Relaxed surfaces of GaAlAg2O4 (P2/c)

Miller indices refer to the conventional cell with roughly a = 6.4 Å, b = 5.9 Å, c = 5.1 Å, beta = 105.3°. A slab's termination, or an adsorbate's site, needn't be the most stable one. Unless it was free, the lattice is the bulk crystal's, which may come from another functional.

A (001) slab (12 Ag, 6 Al, 6 Ga and 24 O atoms), relaxed in r2SCAN:
48
Lattice="5.8702 0 0 0 6.397 0 0 0 27.8091" pbc="T T F"
O 3.617 1.549 7.269
O 0.795 1.576 7.319
Ag 0.751 3.628 7.723
Ag 3.656 3.616 7.73
Al 2.211 0.581 7.931
Ga 5.135 0.61 7.873
O 0.778 5.682 8.225
O 3.622 5.667 8.308
O 2.244 0.872 9.745
O 5.094 0.867 9.786
Ag 2.207 2.916 10.232
Ag 5.128 2.91 10.229
Ga 0.74 6.069 10.236
Al 3.659 6.079 10.239
O 5.091 4.927 10.738
O 2.244 4.927 10.804
O 3.628 0.163 12.11
O 0.777 0.16 12.171
Ag 0.742 2.195 12.677
Ag 3.663 2.196 12.679
Al 2.216 5.403 12.686
Ga 5.125 5.404 12.689
O 0.778 4.229 13.191
O 3.626 4.226 13.258
O 2.245 5.88 14.551
O 5.092 5.877 14.618
Ag 2.208 1.513 15.13
Ag 5.128 1.514 15.132
Ga 0.745 4.703 15.12
Al 3.654 4.704 15.123
O 5.094 3.549 15.638
O 2.242 3.547 15.699
O 3.626 5.179 17.005
O 0.779 5.18 17.071
Ag 0.742 0.8 17.58
Ag 3.664 0.794 17.577
Al 2.211 4.027 17.57
Ga 5.13 4.037 17.573
O 0.776 2.842 18.023
O 3.626 2.838 18.064
O 2.249 4.439 19.501
O 5.092 4.424 19.584
Ga 0.735 3.1 19.936
Al 3.659 3.129 19.878
Ag 2.215 0.093 20.079
Ag 5.119 0.082 20.086
O 5.075 2.133 20.49
O 2.253 2.161 20.54

A (12-1) slab (20 Ag, 10 Al, 10 Ga and 40 O atoms), relaxed in r2SCAN:
80
Lattice="7.0342 0 0 -2.1566 10.6617 0 0 0 25.4179" pbc="T T F"
O 2.542 9.31 7.23
O 5.941 1.394 7.323
O 1.304 6.575 7.303
O 0.104 3.993 7.395
Ag 4.042 2.197 7.745
Ag -0.541 7.484 7.75
Ag 0.683 10.18 7.723
Ag 5.256 4.835 7.774
Al 0.383 2.275 7.947
Ga 2.81 7.556 7.897
Ga 4.043 10.262 7.88
Al 1.586 4.896 7.966
O 0.993 0.423 8.247
O 2.157 3.045 8.245
O 3.371 5.641 8.329
O 4.645 8.349 8.329
O 0.113 2.362 9.765
O 1.357 5.071 9.785
O 2.577 7.688 9.812
O 3.769 10.309 9.789
Ag 0.706 8.537 10.25
Ga 0.606 0.516 10.265
Ag 4.093 0.537 10.257
Ga 1.827 3.201 10.27
Ag 5.304 3.213 10.259
Ag -0.522 5.882 10.254
Al 3.029 5.876 10.252
Al 4.247 8.52 10.256
O 4.662 6.723 10.738
O 2.282 1.375 10.849
O 3.493 4.097 10.774
O -1.145 9.334 10.81
O 2.579 6.063 12.123
O 3.835 8.77 12.136
O 0.183 0.722 12.215
O 1.366 3.344 12.205
Al 1.833 1.563 12.728
Ag 5.349 1.568 12.718
Ag -0.466 4.232 12.72
Ga 3.052 4.23 12.726
Ag 0.748 6.912 12.698
Ga 4.264 6.914 12.691
Al -1.55 9.582 12.69
Ag 1.967 9.577 12.7
O -1.083 7.8 13.213
O 0.099 10.423 13.203
O 3.481 2.375 13.281
O 4.738 5.082 13.295
O 1.427 1.81 14.608
O 3.823 7.047 14.643
O 5.035 9.769 14.569
O 2.654 4.421 14.68
Ga -1.544 7.944 15.148
Ag -0.424 2.607 15.168
Al 3.069 2.625 15.162
Ag 0.804 5.262 15.164
Al 4.288 5.268 15.166
Ag 2.013 7.931 15.159
Ga -0.324 10.628 15.153
Ag 3.223 10.607 15.161
O 3.547 0.835 15.629
O 4.739 3.456 15.606
O -1.075 6.074 15.633
O 0.169 8.783 15.653
O 2.671 2.796 17.089
O 3.945 5.503 17.089
O 1.446 0.059 17.171
O 5.159 8.099 17.173
Ga 3.273 0.883 17.538
Ga 4.507 3.589 17.521
Al 5.73 6.248 17.452
Al -0.101 8.869 17.471
Ag 2.061 6.309 17.644
Ag 6.633 0.964 17.695
Ag 0.823 3.66 17.668
Ag 3.274 8.948 17.673
O 0.178 7.152 18.023
O 6.012 4.569 18.115
O 1.375 9.751 18.095
O 4.774 1.835 18.188

A (12-3) slab (28 Ag, 14 Al, 14 Ga and 56 O atoms), relaxed in r2SCAN:
112
Lattice="9.1618 0 0 -3.2952 13.6852 0 0 0 24.7545" pbc="T T F"
Ag -0.81 3.452 7.225
O 6.999 5.181 7.189
O -1.164 8.481 7.201
Ag -2.45 10.239 7.2
O 0.587 1.769 7.305
O 5.38 11.957 7.274
Ga 0.045 0.021 7.508
Al 7.497 6.832 7.598
O 3.559 10.224 8.633
O 0.727 10.367 8.626
O 7.776 0.095 8.749
Ag 6.447 1.717 8.69
O 5.111 3.272 8.726
Ga 5.808 4.982 8.723
Ag 1.054 5.097 8.733
Ag 4.821 8.597 8.678
Ag -0.574 11.959 8.7
Al 1.713 1.84 8.839
O 2.35 3.503 8.783
O -0.35 6.678 8.813
O 6.189 6.995 8.814
Ga 0.029 8.664 8.752
Al 4.205 11.882 8.771
O -1.867 13.611 8.807
Al 3.742 3.407 10.032
Ga 2.14 10.258 9.957
Ag 4.586 0.005 10.096
O 3.159 1.577 10.089
O 4.313 5.254 10.057
Ag 2.923 6.837 10.088
O 1.487 8.376 10.125
O 2.772 12.164 10.068
O 0.542 1.857 10.25
Ag 8.334 3.422 10.232
O 7.012 5.027 10.226
Ag -2.464 10.259 10.221
O 5.312 11.831 10.231
Ga 0.009 0.003 10.315
Al -1.648 6.844 10.3
O -1.122 8.655 10.295
Ag 6.425 1.713 11.626
O 4.971 3.249 11.596
Ga 5.583 5.121 11.611
O -0.331 6.71 11.648
O 6.22 7.007 11.641
Ag 4.792 8.563 11.608
O 3.419 10.154 11.571
O 0.772 10.365 11.581
Al 3.962 11.979 11.599
O 7.846 0.13 11.723
Ga 1.918 1.725 11.728
O 2.505 3.594 11.654
Ag 1.072 5.128 11.668
Al 0.243 8.545 11.673
Ag -0.578 11.958 11.664
O -1.99 13.516 11.768
Ga 2.06 10.243 13.027
O 5.293 11.838 13.031
O 2.672 12.138 12.987
Ag 4.556 0.011 13.091
Ag -0.814 3.406 13.146
Al 3.735 3.424 13.081
O 6.92 4.962 13.114
O 4.309 5.258 13.107
Ga -1.605 6.848 13.144
Ag 2.906 6.84 13.086
O 1.473 8.375 13.101
Ag -2.447 10.256 13.129
O 3.206 1.604 13.174
O 0.559 1.815 13.183
O -0.993 8.719 13.159
Al -3.28 13.675 13.156
Ga 3.969 11.966 14.439
O 7.827 0.137 14.523
Ag 6.442 1.71 14.534
O 5.1 3.313 14.46
Al 5.626 5.124 14.454
O 6.127 6.942 14.528
Ag 4.806 8.546 14.523
O 3.436 10.112 14.505
O 2.491 3.592 14.629
Ag 1.055 5.131 14.666
O -0.336 6.715 14.698
Al 0.236 8.562 14.723
O 0.819 10.392 14.665
Ag -0.608 11.964 14.659
O -2.089 13.49 14.687
Ga 1.838 1.71 14.797
O 6.951 4.974 15.941
O 4.328 5.291 15.942
Al 2.264 10.129 15.916
O 2.55 12.043 15.947
Al 8.935 0.087 15.983
Ga 3.949 3.305 16.002
Ag 2.924 6.872 16.022
Ga 7.332 6.987 16.031
O 1.627 8.465 15.971
O -1.133 8.696 16.028
O 5.364 11.874 16.005
Ag 4.552 0.01 16.055
O 3.251 1.602 16.128
O 0.419 1.744 16.122
Ag 8.318 3.372 16.076
Ag -2.469 10.252 16.064
Al 5.643 5.136 17.157
Ga 3.933 11.948 17.246
O 3.391 10.199 17.45
O 7.76 0.011 17.481
Ag 4.788 8.517 17.529
Ag 6.428 1.73 17.554
O 5.142 3.488 17.554
O 6.141 6.788 17.565
